Relaxed structures: GaSb/Al0.9375Ga0.0625Sb on InAs0.75Sb0.25(001)

Each layer is strained to the substrate's lattice, and an alloy is one quasirandom cell.

Bulk Al0.9375Ga0.0625Sb, strained in its (001) plane (Al0.9375Ga0.0625Sb), relaxed in r2SCAN+rVV10:
{"group": "P-4m2", "cell": {"a": 8.762, "c": 12.258}, "sites": [["Al", "1a", 0, 0, 0], ["Al", "1b", 0.5, 0.5, 0], ["Al", "1d", 0, 0, 0.5], ["Al", "2g", 0, 0.5, 0.4998], ["Al", "2g", 0, 0.5, 0], ["Al", "8l", 0.2502, 0.2503, 0.2503], ["Ga", "1c", 0.5, 0.5, 0.5], ["Sb", "4j", 0, 0.25, 0.375], ["Sb", "4j", 0, 0.2502, 0.8747], ["Sb", "4k", 0.25, 0.5, 0.125], ["Sb", "4k", 0.2508, 0.5, 0.6245]]}

A superlattice of the two layers (23 Al, 25 Ga and 48 Sb atoms), relaxed in r2SCAN:
96
Lattice="8.7625 0 0 0 8.7625 0 0 0 36.4721" pbc="T T T"
Ga 0 0 0.743
Ga 4.381 0 0.743
Ga 0 4.381 0.743
Ga 4.381 4.381 0.743
Sb 2.191 0 2.251
Sb 6.572 0 2.251
Sb 2.191 4.381 2.251
Sb 6.572 4.381 2.251
Ga 2.191 2.191 3.759
Ga 6.572 2.191 3.758
Ga 2.191 6.572 3.759
Ga 6.572 6.572 3.758
Sb 0 2.191 5.267
Sb 4.381 2.191 5.267
Sb 0 6.572 5.267
Sb 4.381 6.572 5.267
Ga 0 0 6.775
Ga 4.381 0 6.775
Ga 0 4.381 6.775
Ga 4.381 4.381 6.775
Sb 2.191 0 8.283
Sb 6.572 0 8.283
Sb 2.191 4.381 8.283
Sb 6.572 4.381 8.283
Ga 2.191 2.191 9.791
Ga 6.572 2.191 9.791
Ga 2.191 6.572 9.79
Ga 6.572 6.572 9.791
Sb 0 2.191 11.299
Sb 4.381 2.191 11.299
Sb 0 6.572 11.299
Sb 4.381 6.572 11.299
Ga 0 0 12.807
Ga 4.381 0 12.807
Ga 0 4.381 12.807
Ga 4.381 4.381 12.807
Sb 2.191 0 14.314
Sb 6.572 0 14.314
Sb 2.191 4.381 14.314
Sb 6.572 4.381 14.314
Ga 2.191 2.191 15.822
Ga 6.572 2.191 15.822
Ga 2.191 6.572 15.822
Ga 6.572 6.572 15.822
Sb 0 2.191 17.337
Sb 4.381 2.191 17.337
Sb 0 6.572 17.337
Sb 4.381 6.572 17.337
Al 0 0 18.864
Al 4.382 0 18.864
Al 0 4.381 18.864
Al 4.382 4.381 18.864
Sb 2.191 0.001 20.396
Sb 6.572 0 20.395
Sb 2.191 4.38 20.396
Sb 6.572 4.381 20.395
Al 2.191 2.191 21.929
Al 6.572 2.191 21.927
Al 2.191 6.572 21.925
Al 6.572 6.572 21.925
Sb 4.384 2.191 23.461
Sb 8.76 2.191 23.461
Sb 0 6.572 23.456
Sb 4.381 6.572 23.456
Al 4.383 4.384 24.99
Al 8.761 4.384 24.99
Al 4.383 8.759 24.99
Al 8.761 8.759 24.99
Sb 2.191 0 26.518
Sb 2.191 4.381 26.518
Sb 6.572 4.388 26.524
Sb 6.572 8.756 26.524
Al 2.191 2.191 28.049
Al 2.191 6.572 28.047
Ga 6.572 6.572 28.048
Al 6.572 2.191 28.051
Sb 0 2.191 29.58
Sb 4.381 2.191 29.58
Sb 4.388 6.572 29.574
Sb 8.756 6.572 29.574
Al 4.384 4.383 31.108
Al 8.759 4.383 31.108
Al 4.384 8.761 31.108
Al 8.759 8.761 31.108
Sb 6.572 0 32.643
Sb 2.191 4.384 32.638
Sb 6.572 4.381 32.643
Sb 2.191 8.76 32.638
Al 2.191 2.191 34.17
Al 6.572 2.191 34.174
Al 2.191 6.572 34.173
Al 6.572 6.572 34.175
Sb 0.001 2.191 35.699
Sb 4.38 2.191 35.699
Sb 0 6.572 35.701
Sb 4.381 6.572 35.701
